Relaxed structures from a DFT study of the aqueous equilibrium [Cu(H2O)4]⁺ + C2H2N3⁻ ⇌ [Cu(C2H2N3)(H2O)2] + 2 H2O; ligand, in any protonation state: 1,2,3-triazole

They can include metastable forms and fragments. Learned potentials proposed many of the starting structures.

A dissolved species (2 C, 1 Cu, 4 H, 3 N and 1 O atoms, singlet), relaxed in B3LYP-D4 in a continuum of water:
11
pbc="F F F"
Cu -0.803 0.71 1.799
C 0.609 -0.442 -1.829
C -0.327 0.208 -1.052
N 0.054 0.049 0.248
N 1.16 -0.656 0.316
N 1.486 -0.947 -0.932
H 0.715 -0.58 -2.901
H -1.218 0.762 -1.333
O -1.578 1.414 3.313
H 2.327 -1.496 -1.118
H -2.425 0.979 3.489

A dissolved species (2 C, 1 Cu, 4 H, 3 N and 1 O atoms, singlet), relaxed in B3LYP-D4 in a continuum of water:
11
pbc="F F F"
Cu -0.501 -0.875 -1.254
C 1.205 0.979 1.793
C -0.013 1.666 1.734
N -0.729 1.147 0.724
N 0.029 0.183 0.192
N 1.203 0.057 0.816
H 2.052 1.1 2.466
H -0.394 2.48 2.349
O -1.093 -1.941 -2.738
H -0.531 -1.909 -3.532
H -1.229 -2.886 -2.55

A dissolved species (2 C, 1 Cu, 4 H, 3 N and 1 O atoms, singlet), relaxed in B3LYP-D4 in a continuum of water:
11
pbc="F F F"
Cu 0.958 -0.679 0.845
C -1.727 1.198 -1.51
C -1.216 0.95 -0.246
N -0.192 0.077 -0.422
N -0.079 -0.198 -1.734
N -1 0.473 -2.398
H -2.551 1.838 -1.821
H -1.501 1.321 0.736
O 2.128 -1.418 2.181
H 2.113 -2.386 2.272
H 3.067 -1.176 2.096

A dissolved species (2 C, 1 Cu, 4 H, 3 N and 1 O atoms, singlet), relaxed in B3LYP-D4 in a continuum of water:
11
pbc="F F F"
Cu 1.115 -0.313 -0.898
C -0.843 0.687 1.036
C -2.11 0.303 1.448
N -2.451 -0.809 0.75
N -1.457 -1.114 -0.061
N -0.467 -0.217 0.097
H -0.203 1.513 1.336
H -2.773 0.752 2.185
O 2.711 -0.439 -1.962
H 3.512 -0.735 -1.496
H 2.966 0.373 -2.434

A dissolved species with 12 outer waters (2 C, 1 Cu, 28 H, 3 N and 13 O atoms, singlet), relaxed in B3LYP-D4 in a continuum of water:
47
pbc="F F F"
Cu 1.225 -0.466 0.196
C 2.508 1.75 3.241
C 1.273 1.316 3.726
N 0.73 0.519 2.788
N 1.599 0.468 1.776
N 2.677 1.203 2.023
H 3.254 2.405 3.686
H 0.765 1.527 4.664
O 0.638 -1.398 -1.341
H 1.004 -1.102 -2.236
H 0.599 -2.391 -1.249
O -1.726 -3.064 1.049
H -2.397 -3.705 1.327
H -1.49 -2.546 1.868
O -3.418 0.204 3.084
H -4.206 -0.173 2.663
H -2.933 0.658 2.355
O -2.044 -0.889 -0.642
H -2.142 -1.684 -0.071
H -1.153 -1.011 -1.033
O 0.2 -3.934 -0.718
H 0.927 -4.377 -0.254
H -0.456 -3.702 -0.015
O -2.289 1.213 -2.603
H -1.638 1.758 -2.095
H -2.461 0.455 -2.014
O -1.664 1.196 1.141
H -0.926 0.951 1.735
H -1.777 0.422 0.535
O 1.518 -0.313 -3.532
H 1.764 0.527 -3.075
H 0.684 -0.101 -4.02
O -1.203 -1.545 3.226
H -0.508 -0.862 3.062
H -2.035 -1.021 3.266
O 2.059 1.949 -2.029
H 2.819 1.804 -1.403
H 2.307 2.724 -2.557
O -0.492 2.609 -1.044
H -0.744 2.157 -0.211
H 0.419 2.313 -1.266
O -0.867 0.31 -4.752
H -1.423 0.614 -3.987
H -1.325 -0.469 -5.103
O 4.103 1.554 -0.291
H 4.573 0.726 -0.473
H 3.675 1.422 0.603

A dissolved species with 12 outer waters (2 C, 1 Cu, 28 H, 3 N and 13 O atoms, singlet), relaxed in B3LYP-D4 in a continuum of water:
47
pbc="F F F"
Cu 1.346 0.95 2.599
C -1.184 3.66 0.949
C -0.344 3.32 2.005
N 0.157 2.101 1.712
N -0.346 1.708 0.533
N -1.156 2.64 0.065
H -1.783 4.553 0.787
H -0.082 3.853 2.916
O 2.534 -0.275 3.428
H 2.046 -1.109 3.697
H 3.264 -0.559 2.802
O -1.291 -1.585 3.105
H -1.233 -1.393 2.133
H -2.02 -2.217 3.198
O 0.122 0.621 -3.517
H -0.101 -0.336 -3.427
H -0.677 1.08 -3.165
O 1.085 -2.391 4.128
H 1.36 -3.207 3.683
H 0.199 -2.166 3.738
O -2.174 1.729 -2.343
H -2.52 0.842 -2.095
H -1.854 2.128 -1.486
O -0.656 -2.026 -3.074
H -0.105 -2.299 -2.307
H -1.505 -1.748 -2.667
O 4.425 -0.922 1.684
H 3.975 -1.013 0.805
H 4.843 -1.781 1.848
O -2.807 -0.895 -1.636
H -2.279 -0.971 -0.798
H -3.686 -1.248 -1.435
O 3.103 -1.123 -0.703
H 3.71 -1.314 -1.434
H 2.632 -0.275 -0.959
O 0.818 -2.597 -0.759
H 1.706 -2.158 -0.732
H 0.952 -3.497 -0.425
O -1.069 -0.995 0.454
H -0.735 -0.063 0.414
H -0.357 -1.557 0.065
O 1.742 1.072 -1.353
H 1.216 0.902 -2.176
H 1.053 1.223 -0.669
O -4.066 3.315 -3.538
H -3.407 2.735 -3.081
H -4.852 3.285 -2.973

A dissolved species with 12 outer waters (2 C, 1 Cu, 30 H, 3 N and 14 O atoms, singlet), relaxed in B3LYP-D4 in a continuum of water:
50
pbc="F F F"
Cu 0.317 0.077 -0.562
C 1.312 2.846 2.188
C -0.064 3.048 2.118
N -0.549 2.194 1.194
N 0.486 1.505 0.714
N 1.62 1.878 1.302
H 2.07 3.325 2.803
H -0.71 3.733 2.664
O -0.831 -1.348 -1.386
H -0.758 -1.455 -2.377
H -1.779 -1.135 -1.178
O 2.281 -0.453 -1.51
H 2.479 -1.32 -1.084
H 2.929 0.181 -1.11
O -0.494 -1.592 -4.022
H -1.285 -1.37 -4.536
H 0.109 -0.805 -4.109
O 2.333 -0.892 2.248
H 2.268 0.014 1.89
H 2.545 -1.463 1.477
O 2.606 -2.666 0.068
H 3.253 -3.381 -0.023
H 1.715 -3.095 0.09
O -2.256 -0.03 1.967
H -1.531 -0.685 2.156
H -1.785 0.798 1.731
O -3.811 0.394 4.21
H -3.27 0.231 3.4
H -4.698 0.079 3.979
O -0.295 -1.848 2.477
H 0.607 -1.451 2.468
H -0.275 -2.484 1.729
O -0.464 2.496 -2.938
H -1.154 2.331 -2.246
H 0.071 3.222 -2.582
O -0.011 -3.42 0.167
H -0.382 -2.774 -0.484
H -0.389 -4.284 -0.054
O -2.384 2.175 -0.987
H -1.844 2.234 -0.163
H -2.778 1.278 -0.947
O -3.215 -0.502 -0.515
H -4.069 -0.959 -0.549
H -2.974 -0.414 0.446
O 3.859 1.382 -0.252
H 4.561 0.968 0.272
H 3.131 1.581 0.398
O 1.204 0.503 -3.898
H 1.676 0.142 -3.115
H 0.624 1.211 -3.53
